Relaxed structures from a DFT study of these cases:
- O on As's site with added H near the interface of Al2O3 on As-terminated In0.5Ga0.5As(001)
- O on As's site near the interface of Al2O3 on As-terminated In0.5Ga0.5As(001)

They can include metastable forms and reference structures, such as a clean host or a free molecule. Learned potentials proposed many of the starting structures, and made any amorphous part.

A periodic cell (Al58As55Ga24H5In24O82), relaxed in r2SCAN:
248
Lattice="11.849 0 0 0 11.7451 0 -0.5169 -0.4714 31.2563" pbc="T T T"
As 0.935 0.754 0.227
As 7.923 2.072 0.237
As 4.129 4.719 0.208
As 8.111 7.744 0.266
As 10.645 4.847 0.414
H 5.237 5.745 0.393
As 0.666 6.515 0.502
As 3.466 9.368 0.638
As 9.592 9.707 0.652
In 11.801 2.767 1.579
In 5.785 8.732 1.575
Ga 2.647 11.482 1.617
In 5.713 2.961 1.704
Ga 8.513 0.013 1.762
Ga 2.619 5.726 1.914
Ga 9.003 5.951 1.879
In 11.686 8.623 1.903
As 4.099 1.321 3.038
As 10.077 1.398 3.128
As 7.382 4.432 3.141
As 4.175 7.206 3.204
As 7.246 10.186 3.233
As 1.411 4.131 3.318
As 1.389 10.151 3.325
As 10.131 7.301 3.539
Ga 8.683 2.838 4.607
In 5.654 -0.061 4.669
Ga 2.84 2.743 4.705
In 5.714 5.749 4.724
Ga 2.803 8.658 4.704
In 11.581 11.636 4.7
In 11.718 5.661 4.806
Ga 8.646 8.768 4.8
As 7.326 1.363 6.125
As 1.408 1.319 6.165
As 4.173 4.221 6.191
As 10.004 4.254 6.184
As 1.453 7.203 6.202
As 7.269 7.269 6.212
As 4.124 10.173 6.174
As 10.03 10.199 6.243
In 11.639 2.796 7.632
Ga 2.807 5.723 7.631
Ga 8.653 5.773 7.637
Ga 8.659 -0.093 7.674
In 5.773 2.793 7.679
In 11.658 8.673 7.654
In 5.719 8.762 7.717
Ga 2.762 11.612 7.653
As 4.159 1.319 9.131
As 10.026 1.358 9.129
As 1.397 4.288 9.072
As 7.324 4.312 9.148
As 4.147 7.195 9.112
As 10.011 7.231 9.122
As 1.407 10.15 9.123
As 7.314 10.221 9.221
Ga 2.767 2.815 10.52
In 11.627 5.739 10.537
In 11.637 -0.123 10.568
Ga 8.671 2.824 10.608
In 5.706 5.751 10.645
Ga 2.782 8.655 10.559
In 5.777 -0.002 10.749
Ga 8.667 8.679 10.668
As 1.427 1.357 11.982
As 4.042 4.284 12.049
As 1.316 7.242 11.993
As 4.223 10.052 12.019
As 10.17 4.162 12.052
As 10.023 10.234 12.08
As 7.358 7.094 12.182
As 7.264 1.634 12.255
Ga 2.833 -0.155 13.319
Ga 2.614 5.737 13.446
Ga 8.716 0.074 13.526
Ga 8.926 5.618 13.539
In -0.201 8.743 13.505
In -0.055 2.775 13.609
In 5.778 8.63 13.643
In 5.651 3.251 13.876
As 4.165 1.267 14.787
As 1.43 10.285 14.836
As 3.925 7.178 14.918
As 10.055 7.202 14.939
As 7.453 10.275 14.918
As 10.235 1.332 15.14
O 8.423 4.341 15.12
As 1.445 4.256 15.166
H 7.439 4.384 15.171
In 5.398 5.485 16.26
Ga 2.843 8.913 16.307
In 5.675 -0.173 16.357
Ga 2.795 2.445 16.445
Ga 8.992 3.018 16.447
Ga 8.755 8.752 16.382
In -0.214 5.829 16.505
In -0.08 11.49 16.665
As 6.563 7.818 17.422
H 8.486 0.523 17.621
As 7.36 1.545 17.643
As 0.794 8.014 17.57
As 2.132 0.529 17.828
As 4.55 3.453 17.798
As 4.734 9.579 17.831
As 10.642 9.456 17.977
As 10.053 4.571 18.242
H 1.135 7.735 19.02
Al 3 3.956 19.446
O 9.59 -0.216 19.685
O 1.405 4.674 19.748
O 6.882 5.872 19.806
Al 6.91 7.824 19.846
O -0.005 1.962 19.948
Al -0.156 3.748 19.862
Al 8.633 5.705 19.965
Al 1.571 1.056 20.099
Al 7.466 1.769 20.104
O 6.943 9.599 20.121
O 4.495 0.357 20.297
O 8.77 7.48 20.369
Al 10.39 1.06 20.471
O 9.128 2.351 20.491
Al 8.325 10.669 20.452
Al 5.609 10.812 20.549
O 3.818 5.166 20.557
Al 4.5 1.975 20.73
O 2.727 2.504 20.671
O 6.106 2.798 20.685
O 7.11 0.176 20.828
Al 5.479 5.738 20.857
Al 2.13 5.849 21.039
O 5.456 7.508 21.048
O 1.131 -0.108 21.302
O 2.632 7.528 21.398
O 11.146 3.866 21.579
O 8.747 4.958 21.592
O 0.384 6.394 21.589
Al 9.834 8.254 21.63
O -0.315 8.896 21.837
O 9.12 9.888 21.833
Al 9.333 3.318 22.002
Al 4.156 8.313 21.984
O 4.745 10.032 21.976
O 10.483 0.748 22.25
Al 6.185 3.324 22.44
O 6.243 5.127 22.39
Al 1.075 7.857 22.381
Al 0.643 10.402 22.372
O 4.421 2.66 22.477
O 1.985 4.764 22.492
O 7.801 2.552 22.635
Al 0.184 4.992 22.619
Al 2.71 3.191 22.711
Al 7.923 5.9 22.905
O 9.281 7.17 22.962
O 1.922 9.399 23.032
Al 9.723 10.858 23.186
Al 11.409 1.837 23.32
O 1.236 2.42 23.291
Al 4.796 10.975 23.545
O 5.892 0.745 23.719
O 10.102 2.997 23.662
O 4.111 7.717 23.694
O 11.394 10.741 23.805
O 8.467 0.028 23.992
Al 7.469 1.486 24.005
O 3.534 0.511 24.092
O 1.239 7.287 24.076
O 7.092 7.063 24.209
O 6.12 3.145 24.298
O 11.44 5.17 24.305
O 6.133 10.006 24.348
Al 4.635 1.938 24.411
O 8.314 4.856 24.372
Al 2.585 8.561 24.547
O 9.053 9.442 24.492
O 3.223 3.293 24.595
Al 8.811 7.72 24.601
Al 5.397 7.18 24.766
O 3.768 9.965 24.826
Al 9.957 4.288 24.886
Al 7.714 10.449 24.939
O -0.038 1.398 25.003
Al 6.681 4.619 25.095
Al 1.523 2.389 25.191
O 5.119 5.474 25.248
Al 0.823 6.068 25.309
Al -0.139 -0.29 25.388
Al 3.018 -0.302 25.647
O 7.894 1.657 25.8
Al 3.605 4.607 25.788
O 2.485 5.896 25.927
O 9.572 6.975 25.942
O 1.351 10.736 25.921
Al 5.318 9.844 25.968
O 4.939 1.962 26.241
O 0.978 3.687 26.221
O 2.456 1.298 26.261
O 5.328 8.085 26.3
O 2.241 8.433 26.308
O 9.857 3.45 26.437
O 10.313 0.028 26.474
Al 9.525 1.657 26.591
O 7.112 10.248 26.577
O 6.816 4.085 26.744
Al 6.551 2.32 26.756
O 0.303 6.698 26.89
O 4.411 11.102 26.86
Al 10.595 7.536 27.229
O 11.148 9.238 27.256
Al 1.142 9.549 27.331
O 3.513 3.848 27.434
Al 3.497 2.028 27.517
Al 2.15 6.975 27.462
Al 1.099 3.652 27.963
Al 5.208 7.612 28.036
Al 10.623 10.81 27.983
O 3.836 6.518 28.238
Al 7.688 10.012 28.245
Al 9.689 3.7 28.29
Al 6.754 4.836 28.341
O 9.376 1.924 28.362
O 6.895 2.017 28.423
O 6.59 6.572 28.418
O 8.399 8.458 28.37
O 0.463 11.121 28.369
O 1.848 2.124 28.598
Al 4.746 11.209 28.628
O 11.349 4.095 28.677
O 1.682 5.282 28.692
O 1.776 8.436 28.651
O 9.047 11.107 28.713
O 8.462 4.902 28.755
O 10.343 6.747 28.823
O 4.701 9.15 28.772
O 4.449 1.33 28.883
Al 3.616 4.882 28.964
O 6.542 11.167 28.995
Al 8.439 6.852 29.092
Al 7.996 0.799 29.201
O 5.417 4.089 29.209
O 2.972 11.03 29.171
Al 1.55 0.454 29.34
Al -0.088 5.721 29.351
Al 3.059 9.269 29.579
Al 5.661 2.344 29.694
H 9.502 9.443 30.48

A periodic cell (Al58As55Ga24H5In24O82, charge +1, net moment 1 μB), relaxed in r2SCAN:
248
Lattice="11.849 0 0 0 11.7451 0 -0.5169 -0.4714 31.2563" pbc="T T T"
As 0.904 0.728 0.215
As 4.126 4.71 0.214
As 7.942 2.067 0.255
As 8.1 7.741 0.252
As 10.631 4.836 0.404
H 5.234 5.732 0.416
As 0.656 6.499 0.504
As 3.447 9.347 0.639
As 9.582 9.699 0.64
In 5.775 8.719 1.547
In 11.785 2.751 1.552
Ga 2.626 11.466 1.595
Ga 8.505 0.002 1.746
In 5.701 2.936 1.681
Ga 2.605 5.712 1.906
Ga 8.984 5.942 1.854
In 11.672 8.61 1.88
As 4.079 1.304 3.003
As 10.065 1.389 3.105
As 7.364 4.422 3.102
As 4.167 7.192 3.177
As 7.23 10.173 3.204
As 1.394 4.109 3.291
As 1.374 10.134 3.296
As 10.111 7.289 3.509
Ga 8.663 2.839 4.554
In 5.628 11.663 4.624
Ga 2.823 2.72 4.663
In 5.695 5.72 4.683
Ga 2.788 8.641 4.658
In 11.567 11.622 4.653
In 11.694 5.642 4.757
Ga 8.628 8.757 4.754
As 1.397 1.292 6.118
As 7.293 1.372 6.055
As 4.142 4.205 6.148
As 9.988 4.237 6.14
As 1.427 7.189 6.143
As 4.097 10.156 6.13
As 7.257 7.242 6.155
As 10.012 10.189 6.188
Ga 8.64 -0.069 7.564
In 5.726 2.763 7.624
In 11.63 2.773 7.561
Ga 2.767 5.708 7.566
Ga 8.646 5.766 7.574
In 5.687 8.717 7.632
In 11.649 8.669 7.583
Ga 2.732 11.584 7.609
As 10.031 1.325 9.05
As 1.375 4.26 9.015
As 4.089 7.187 9.041
As 4.105 1.3 9.089
As 7.297 4.294 9.059
As 10.015 7.227 9.057
As 1.376 10.13 9.09
As 7.284 10.24 9.06
In 11.619 -0.138 10.538
Ga 2.715 2.788 10.489
Ga 8.658 2.8 10.461
In 5.636 5.701 10.515
In 11.631 5.724 10.47
Ga 2.736 8.624 10.519
Ga 8.675 8.786 10.474
In 5.718 -0.093 10.627
As 7.225 7.299 11.878
As 1.337 1.38 11.988
As 7.319 1.474 12.046
As 4.051 4.226 11.996
As 10.086 4.161 11.966
As 1.329 7.17 11.988
As 4.149 10.045 11.977
As 10.015 10.195 12.048
Ga 8.89 5.974 12.968
Ga 2.755 -0.168 13.286
Ga 2.657 5.661 13.431
Ga 8.712 0.045 13.491
In 11.605 8.652 13.462
In -0.189 2.789 13.63
In 5.773 3.003 13.595
In 5.73 8.661 13.59
As 4.137 1.249 14.735
As 1.387 10.213 14.795
As 4.067 7.022 14.89
As 9.886 7.065 14.864
As 7.385 10.293 14.875
As 1.402 4.24 15.118
As 10.022 1.446 15.188
H 8.178 5.176 15.794
O 7.576 4.482 16.109
Ga 2.861 8.795 16.204
Ga 8.727 8.779 16.274
In 5.564 -0.221 16.355
Ga 2.769 2.464 16.374
In 11.544 5.749 16.459
In -0.145 -0.223 16.575
In 5.549 5.603 16.628
Ga 8.652 3.006 16.738
As 0.725 7.962 17.447
As 6.583 7.924 17.484
H 8.398 0.341 17.735
As 2.091 0.525 17.741
As 4.561 3.439 17.718
As 7.254 1.337 17.826
As 4.637 9.535 17.819
As 10.596 9.44 17.861
As 10.044 4.53 18.302
H 1.012 7.644 18.901
Al 3.044 3.942 19.425
O 9.642 -0.239 19.733
O 1.443 4.662 19.748
O 6.898 5.893 19.816
Al -0.117 3.743 19.892
Al 6.936 7.849 19.895
Al 1.591 1.04 20.044
O 0.021 1.96 19.951
Al 8.651 5.716 19.995
O 6.963 9.63 20.15
O 4.577 0.33 20.312
Al 7.475 1.74 20.258
O 8.787 7.492 20.4
Al 10.428 1.056 20.502
O 9.152 2.339 20.528
O 2.781 2.456 20.527
O 3.852 5.158 20.538
Al 8.374 10.664 20.506
O 6.084 2.781 20.726
Al 5.688 10.829 20.685
Al 4.493 1.934 20.79
Al 5.497 5.752 20.874
O 7.182 0.153 21.012
Al 2.161 5.837 21.035
O 5.478 7.523 21.076
O 1.164 -0.123 21.263
O 2.663 7.514 21.4
O 11.177 3.858 21.609
O 8.76 4.962 21.616
O 0.411 6.386 21.588
Al 9.87 8.241 21.665
O -0.28 8.891 21.83
O 9.155 9.867 21.875
Al 9.353 3.325 22.029
Al 4.166 8.317 22.015
O 4.772 10.031 22.036
O 10.525 0.752 22.281
O 6.25 5.133 22.402
Al 1.107 7.854 22.377
Al 0.677 10.404 22.362
O 4.386 2.661 22.503
Al 6.171 3.333 22.471
O 2.015 4.777 22.508
O 7.797 2.554 22.636
Al 0.207 5.001 22.64
Al 2.737 3.246 22.871
Al 7.935 5.901 22.934
O 9.309 7.16 22.99
O 1.963 9.398 23.022
Al 9.753 10.848 23.219
O 1.258 2.438 23.346
Al 11.426 1.856 23.35
Al 4.81 10.974 23.6
O 5.903 0.752 23.737
O 10.107 3.005 23.689
O 4.124 7.712 23.718
O 11.43 10.722 23.81
O 8.492 0.025 24.011
Al 7.49 1.478 24.013
O 3.551 0.511 24.137
O 1.251 7.299 24.079
O 7.108 7.074 24.218
O 6.115 3.153 24.312
O -0.387 5.171 24.325
O 8.317 4.852 24.395
O 6.157 10.018 24.386
Al 4.656 1.928 24.464
O 9.079 9.441 24.527
Al 8.829 7.72 24.624
Al 2.6 8.566 24.563
O 3.249 3.302 24.662
Al 5.417 7.186 24.79
Al 9.969 4.303 24.917
O 3.787 9.96 24.857
O -0.032 1.382 25.025
Al 7.742 10.452 24.975
Al 6.691 4.612 25.127
Al 1.515 2.366 25.256
O 5.137 5.482 25.281
Al 0.827 6.099 25.323
Al -0.127 -0.311 25.401
Al 3.034 -0.312 25.688
O 7.908 1.658 25.809
Al 3.628 4.623 25.845
O 2.481 5.887 25.945
O 1.367 10.724 25.931
O 9.589 6.952 25.953
Al 5.345 9.844 26.006
O 2.471 1.285 26.305
O 4.959 1.952 26.278
O 0.977 3.662 26.271
O 5.35 8.086 26.323
O 2.25 8.421 26.32
O 10.319 0.017 26.483
O 9.868 3.449 26.458
Al 9.542 1.655 26.604
O 7.135 10.252 26.608
Al 6.573 2.306 26.786
O 6.826 4.071 26.77
O 0.306 6.704 26.909
O 4.431 11.098 26.891
Al 10.592 7.538 27.25
O 11.156 9.236 27.262
Al 1.15 9.538 27.341
O 3.532 3.844 27.471
Al 2.155 6.967 27.485
Al 3.512 2.024 27.559
Al 1.108 3.643 28.005
Al 10.638 10.807 27.997
Al 5.22 7.606 28.056
O 3.849 6.51 28.248
Al 9.702 3.692 28.314
Al 7.71 10.001 28.273
O 9.394 1.914 28.376
O 6.916 2.003 28.448
Al 6.766 4.83 28.364
O 6.602 6.567 28.428
O 8.428 8.444 28.362
O 0.482 11.115 28.369
O 1.868 2.121 28.637
O 11.359 4.089 28.707
O 1.691 5.286 28.709
O 1.783 8.43 28.662
O 9.067 11.097 28.737
Al 4.765 11.201 28.66
O 8.475 4.898 28.768
O 10.351 6.743 28.84
O 4.712 9.142 28.793
O 4.47 1.322 28.915
Al 3.63 4.881 28.994
O 6.561 11.15 29.028
Al 8.451 6.843 29.099
Al 8.017 0.787 29.225
O 5.437 4.083 29.238
O 2.985 11.026 29.192
Al 1.56 0.444 29.355
Al -0.079 5.723 29.359
Al 3.064 9.262 29.589
Al 5.683 2.339 29.718
H 9.494 9.432 30.47

A periodic cell (Al58As55Ga24H5In24O82, charge +2), relaxed in r2SCAN:
248
Lattice="11.849 0 0 0 11.7451 0 -0.5169 -0.4714 31.2563" pbc="T T T"
As 7.971 2.046 0.242
As 4.108 4.669 0.197
As 0.57 6.464 0.242
As 8.272 7.758 0.187
As 0.901 0.648 0.262
As 10.598 4.748 0.292
H 5.193 5.703 0.453
As 9.7 9.748 0.604
As 3.708 9.446 0.944
In 6.181 8.85 1.391
In 11.79 2.747 1.539
In 5.671 2.896 1.595
Ga 8.563 0.027 1.727
Ga 2.426 5.703 1.681
Ga 9.047 5.872 1.81
In 11.71 8.504 1.797
Ga 2.519 11.554 1.848
As 3.838 7.54 2.661
As 4.104 1.329 3.04
As 7.343 4.403 2.986
As 10.052 1.443 3.088
As 1.384 4.156 3.236
As 7.333 10.23 3.243
As 1.214 10.127 3.328
As 10.123 7.259 3.456
Ga 2.811 2.777 4.626
Ga 8.629 2.84 4.565
In 5.821 5.751 4.615
Ga 2.676 8.69 4.634
In 5.624 11.646 4.645
In 11.484 -0.043 4.695
Ga 8.699 8.753 4.744
In 11.67 5.622 4.757
As 4.127 4.328 6.028
As 1.403 1.328 6.071
As 7.285 1.353 6.051
As 9.973 4.207 6.124
As 1.405 7.178 6.115
As 7.264 7.287 6.115
As 4.066 10.13 6.083
As 10.019 10.181 6.203
In 5.715 2.824 7.553
In 11.632 2.757 7.581
Ga 2.739 5.728 7.576
Ga 8.615 5.711 7.561
In 11.638 8.649 7.609
In 5.639 8.7 7.621
Ga 2.71 11.587 7.572
Ga 8.611 11.619 7.604
As 4.094 1.333 8.989
As 10.03 1.282 9.023
As 1.363 4.268 9.019
As 4.065 7.178 9.038
As 9.986 7.158 9.006
As 7.263 4.282 9.052
As 1.376 10.125 9.058
As 7.275 10.122 9.064
Ga 8.672 2.763 10.443
In 5.663 -0.152 10.51
Ga 2.732 2.79 10.478
In 5.621 5.727 10.54
In 11.55 5.678 10.514
Ga 2.695 8.608 10.533
Ga 8.616 8.576 10.528
In 11.608 11.564 10.542
As 7.318 1.325 11.897
As 1.369 1.355 11.924
As 4.125 10.039 11.938
As 10.025 10.019 11.936
As 10.012 4.134 11.965
As 4.048 4.245 12.019
As 1.287 7.133 11.972
As 7.235 7.094 12.04
Ga 2.776 -0.152 13.282
Ga 8.699 -0.179 13.307
In 5.795 2.832 13.396
Ga 8.45 5.375 13.428
In -0.219 2.727 13.519
Ga 2.551 5.622 13.486
In 11.518 8.522 13.516
In 5.697 8.626 13.548
O 7.383 4 14.318
As 1.304 10.258 14.721
As 4.152 1.281 14.765
As 3.852 7.203 14.848
As 7.336 10.239 14.83
As 9.985 1.21 14.858
As 9.791 6.927 14.858
As 1.236 4.236 15.118
Ga 8.468 3.038 15.642
H 9.352 4.252 16.006
Ga 8.706 8.703 16.198
Ga 2.69 2.548 16.328
Ga 2.738 8.986 16.268
In 5.682 -0.118 16.39
In -0.227 -0.204 16.509
In 11.378 5.741 16.611
In 5.032 5.994 16.798
As 0.666 8.014 17.444
H 8.535 0.714 17.486
As 7.36 1.677 17.525
As 4.504 3.611 17.624
As 6.518 8.012 17.567
As 2.017 0.58 17.674
As 10.514 9.473 17.794
As 4.625 9.687 17.848
As 10.064 4.567 18.528
H 0.967 7.786 18.911
Al 3.091 4.006 19.461
O 9.66 -0.121 19.713
O 0.064 2.078 19.949
O 1.518 4.736 19.856
O 6.993 5.952 19.92
Al 1.596 1.095 20.01
Al 7.467 1.876 20.034
Al -0.071 3.883 20.015
Al 6.973 7.873 19.979
Al 8.778 5.808 20.102
O 6.982 9.655 20.202
O 4.506 0.339 20.34
Al 10.415 1.239 20.391
Al 8.378 10.743 20.431
O 2.831 2.485 20.463
O 9.103 2.455 20.529
O 8.799 7.599 20.507
O 3.916 5.186 20.6
Al 5.66 10.85 20.614
O 6.075 2.814 20.718
O 7.153 0.261 20.756
Al 4.495 1.938 20.827
Al 5.564 5.767 20.928
Al 2.222 5.87 21.124
O 1.157 -0.082 21.231
O 5.507 7.535 21.158
O 2.667 7.556 21.471
O 8.835 5.002 21.727
O 0.444 6.375 21.706
O 11.313 3.753 21.825
Al 9.839 8.355 21.777
O -0.274 8.905 21.85
O 9.177 10.033 21.883
O 4.787 10.051 22.039
Al 9.333 3.335 22.11
Al 4.187 8.335 22.063
O 10.523 1.005 22.216
Al 0.708 10.424 22.32
Al 1.09 7.873 22.449
O 4.411 2.655 22.536
Al 6.199 3.314 22.492
O 6.279 5.118 22.462
O 2.119 4.859 22.635
O 7.809 2.546 22.698
Al 0.296 5.018 22.781
Al 2.828 3.327 22.976
Al 7.938 5.916 22.988
Al 9.845 11.246 22.968
O 9.263 7.231 23.07
O 1.952 9.43 23.073
Al -0.367 2.113 23.278
O 1.36 2.502 23.392
Al 4.843 10.969 23.602
O 5.943 0.737 23.746
O 11.393 10.811 23.698
O 10.071 3.082 23.805
O 4.105 7.728 23.778
O 8.538 -0.019 24.01
Al 7.53 1.451 24.043
O 3.586 0.493 24.181
O 1.195 7.377 24.2
O 7.08 7.032 24.327
O 6.109 3.146 24.359
O 6.173 9.996 24.4
Al 4.696 1.901 24.496
O 8.294 4.881 24.461
O -0.326 5.179 24.453
Al 2.586 8.6 24.611
O 3.317 3.281 24.742
Al 8.815 7.626 24.752
O -0.014 1.411 24.929
Al 5.392 7.198 24.854
O 9.075 9.293 24.92
O 3.806 9.957 24.9
Al 9.951 4.412 25.022
Al 7.79 10.389 24.971
Al 6.656 4.634 25.142
Al -0.119 -0.283 25.303
Al 1.542 2.325 25.28
O 5.097 5.498 25.352
Al 0.775 6.191 25.464
Al 3.027 -0.345 25.712
O 7.972 1.647 25.815
Al 3.606 4.616 25.903
O 1.337 10.678 25.898
O 2.435 5.871 26.025
O 9.708 6.747 25.966
Al 5.359 9.87 26.029
O 5.008 1.828 26.308
O 2.478 1.232 26.351
O 1.037 3.564 26.364
O 5.356 8.114 26.395
O 2.263 8.396 26.398
O 10.434 0.075 26.506
O 9.873 3.484 26.529
Al 9.607 1.691 26.601
O 7.098 10.351 26.616
Al 6.615 2.276 26.763
O 6.799 4.048 26.783
O 4.348 10.986 27.022
O 0.298 6.664 27.183
Al 10.365 7.663 27.33
O 11.192 9.24 27.325
Al 1.172 9.511 27.382
O 3.618 3.772 27.494
Al 3.576 1.949 27.565
Al 2.24 6.944 27.555
Al 10.742 10.856 27.988
Al 1.151 3.541 28.083
Al 5.245 7.582 28.099
O 8.562 8.377 28.127
Al 7.793 9.971 28.191
O 3.905 6.459 28.289
O 6.953 1.925 28.425
O 9.445 1.885 28.404
Al 9.731 3.676 28.374
Al 6.772 4.795 28.369
O 6.639 6.552 28.447
O 0.607 11.069 28.42
O 1.943 2.043 28.728
O -0.448 4.099 28.694
O 1.794 5.193 28.718
O 9.136 11.053 28.71
O 8.467 4.865 28.786
O 1.839 8.388 28.76
Al 4.809 11.111 28.763
O 10.275 6.732 28.856
O 4.509 1.238 28.952
Al 3.662 4.807 29
Al -0.009 5.829 28.966
Al 8.448 6.796 29.042
O 4.74 9.038 28.977
O 6.628 11.033 29.079
Al 8.082 0.743 29.202
O 5.484 4.03 29.282
Al 1.658 0.378 29.459
O 3.086 10.927 29.507
Al 5.738 2.276 29.691
Al 3.103 9.142 29.729
H 9.588 9.487 30.428

A periodic cell (Al58As55Ga24H5In24O82), relaxed in r2SCAN:
248
Lattice="11.849 0 0 0 11.7451 0 -0.5169 -0.4714 31.2563" pbc="T T T"
As 0.888 0.663 0.203
As 4.121 4.658 0.224
As 8.089 7.701 0.239
As 7.971 2.034 0.275
As 10.59 4.73 0.394
H 5.227 5.668 0.487
As 0.611 6.408 0.52
As 3.412 9.265 0.629
As 9.574 9.647 0.643
In 11.754 2.662 1.564
In 5.739 8.657 1.551
Ga 2.59 11.378 1.599
In 5.686 2.844 1.678
Ga 8.49 11.681 1.745
Ga 8.951 5.851 1.835
Ga 2.573 5.628 1.908
In 11.64 8.519 1.893
As 4.056 1.212 2.995
As 10.046 1.292 3.117
As 7.338 4.324 3.107
As 4.132 7.108 3.176
As 7.212 10.093 3.197
As 1.368 4.02 3.291
As 1.34 10.043 3.303
As 10.071 7.187 3.502
Ga 8.638 2.726 4.568
In 5.599 11.568 4.624
Ga 2.795 2.622 4.66
In 5.648 5.614 4.673
Ga 2.749 8.543 4.667
In 11.528 11.514 4.671
In 11.654 5.54 4.759
Ga 8.584 8.644 4.753
As 1.37 1.189 6.107
As 7.274 1.244 6.07
As 4.107 4.1 6.148
As 9.969 4.112 6.142
As 1.388 7.081 6.146
As 7.219 7.116 6.141
As 4.069 10.054 6.123
As 9.976 10.061 6.187
In 5.707 2.659 7.615
In 11.623 2.659 7.579
Ga 2.719 5.591 7.578
Ga 8.599 5.62 7.564
In 11.596 8.54 7.601
In 5.644 8.586 7.615
Ga 2.695 11.476 7.6
Ga 8.605 11.515 7.593
As 10.013 1.191 9.03
As 4.041 7.079 9.038
As 9.971 7.051 9.036
As 4.077 1.196 9.056
As 1.343 4.158 9.053
As 7.255 4.177 9.07
As 1.345 10.01 9.071
As 7.269 10.019 9.076
Ga 8.665 2.677 10.449
Ga 2.725 2.694 10.496
In 5.61 5.638 10.525
In 11.541 5.583 10.524
Ga 2.679 8.506 10.53
Ga 8.606 8.484 10.53
In 5.661 11.47 10.535
In 11.597 11.478 10.533
As 7.309 1.239 11.907
As 1.353 1.266 11.942
As 10.012 9.94 11.94
As 9.999 4.049 11.988
As 4.041 4.169 12.033
As 1.275 7.042 11.989
As 7.211 7.009 12.049
As 4.104 9.937 11.96
Ga 2.767 11.513 13.287
Ga 8.695 11.492 13.304
In 5.797 2.763 13.392
Ga 8.434 5.303 13.424
In 11.624 2.65 13.527
Ga 2.548 5.547 13.494
In 11.514 8.456 13.506
In 5.685 8.546 13.558
O 7.377 3.932 14.34
As 1.287 10.192 14.731
As 4.146 1.221 14.761
As 9.771 6.877 14.847
As 7.323 10.18 14.83
As 9.975 1.134 14.866
As 3.832 7.14 14.868
As 1.228 4.17 15.126
Ga 8.475 2.972 15.642
H 9.392 4.163 16
Ga 8.699 8.653 16.192
Ga 2.694 2.494 16.324
Ga 2.731 8.938 16.272
In 5.68 -0.163 16.387
In -0.233 11.489 16.515
In 11.377 5.712 16.579
In 5.042 5.955 16.803
H 8.535 0.679 17.514
As 7.359 1.641 17.538
As 0.652 7.977 17.456
As 4.519 3.569 17.613
As 6.504 7.996 17.563
As 2.009 0.54 17.679
As 10.496 9.428 17.799
As 4.603 9.658 17.846
As 10.055 4.606 18.524
H 0.928 7.714 18.923
Al 3.107 4.03 19.43
O 9.706 -0.077 19.717
O 1.538 4.77 19.812
O 0.075 2.129 19.924
O 7.017 5.996 19.903
Al 1.597 1.136 19.988
Al 7.486 1.915 20.042
Al -0.06 3.931 19.986
Al 6.994 7.923 19.962
Al 8.796 5.86 20.101
O 7.014 9.712 20.165
O 4.564 0.395 20.314
Al 10.436 1.294 20.401
O 2.842 2.509 20.418
Al 8.419 10.787 20.422
O 9.117 2.502 20.53
O 3.938 5.233 20.548
O 8.81 7.652 20.517
Al 5.712 10.911 20.624
O 6.097 2.858 20.711
O 7.202 0.303 20.782
Al 4.508 1.992 20.81
Al 5.582 5.818 20.902
Al 2.249 5.92 21.071
O 5.533 7.59 21.126
O 1.15 -0.02 21.221
O 2.708 7.61 21.408
O 0.474 6.438 21.627
O 8.847 5.059 21.722
O 11.323 3.815 21.79
Al 9.856 8.408 21.79
O -0.258 8.964 21.835
O 9.195 10.087 21.886
Al 4.218 8.399 22.026
O 4.827 10.113 22.024
Al 9.344 3.393 22.11
O 10.531 1.076 22.228
Al 0.714 10.487 22.317
O 6.289 5.176 22.436
Al 1.135 7.937 22.373
O 4.409 2.736 22.505
Al 6.208 3.373 22.483
O 2.127 4.911 22.582
O 7.822 2.607 22.698
Al 0.302 5.095 22.719
Al 2.837 3.397 22.991
Al 7.948 5.978 22.983
O 1.987 9.495 23.011
Al 9.849 11.307 22.979
O 9.309 7.268 23.073
Al -0.365 2.188 23.296
O 1.365 2.574 23.402
Al 4.865 11.042 23.594
O 5.948 0.817 23.734
O 4.146 7.787 23.73
O 11.408 10.882 23.691
O 10.087 3.178 23.801
O 8.548 0.057 24.019
Al 7.531 1.524 24.056
O 1.281 7.409 24.09
O 3.599 0.579 24.154
O 6.118 3.212 24.34
O 7.104 7.12 24.278
O -0.305 5.26 24.387
O 6.207 10.083 24.384
Al 4.706 1.977 24.509
O 8.297 4.943 24.452
Al 2.629 8.662 24.553
O 3.337 3.369 24.738
Al 5.419 7.252 24.822
Al 8.836 7.68 24.753
O 3.827 10.032 24.846
O -0.023 1.491 24.945
O 9.104 9.351 24.859
Al 9.972 4.524 25.033
Al 7.822 10.446 24.981
Al 6.684 4.671 25.157
Al -0.125 -0.206 25.305
Al 1.535 2.408 25.29
O 5.142 5.555 25.335
Al 0.867 6.234 25.35
Al 3.049 -0.264 25.682
O 7.953 1.717 25.831
Al 3.655 4.688 25.915
O 1.352 10.774 25.853
O 2.499 5.947 25.978
O 9.683 6.751 25.969
Al 5.386 9.925 26.006
O 2.493 1.319 26.328
O 5.005 1.958 26.317
O 1.024 3.674 26.337
O 5.362 8.167 26.347
O 2.285 8.49 26.314
O 10.388 0.115 26.469
O 9.887 3.552 26.521
Al 9.6 1.752 26.602
O 7.127 10.363 26.614
Al 6.615 2.344 26.816
O 6.821 4.111 26.799
O 4.416 11.121 26.92
O 0.35 6.779 26.957
Al 10.594 7.562 27.27
O 11.171 9.263 27.257
Al 1.159 9.59 27.308
O 3.577 3.876 27.518
Al 2.191 7.04 27.505
Al 3.549 2.048 27.584
Al 10.683 10.861 27.95
Al 1.139 3.661 28.06
Al 5.237 7.66 28.071
Al 7.757 10.027 28.237
O 3.872 6.553 28.271
O 8.481 8.45 28.278
O 0.536 11.145 28.336
O 9.434 1.948 28.389
Al 9.728 3.734 28.374
Al 6.781 4.875 28.387
O 6.618 6.613 28.426
O 6.958 2.039 28.479
O 1.908 2.138 28.681
O 1.727 5.315 28.749
O 1.808 8.494 28.651
O 9.113 11.116 28.709
Al 4.801 11.222 28.683
O -0.455 4.122 28.753
O 8.489 4.947 28.791
O 4.736 9.182 28.835
O 4.515 1.348 28.936
O 10.38 6.773 28.867
Al 3.651 4.92 29.031
O 6.608 11.161 29.04
Al 8.473 6.872 29.098
Al 8.06 0.801 29.223
O 5.474 4.124 29.287
O 3.029 11.067 29.257
Al 1.588 0.456 29.374
Al -0.035 5.764 29.363
Al 3.08 9.3 29.609
Al 5.719 2.371 29.743
H 9.492 9.394 30.474
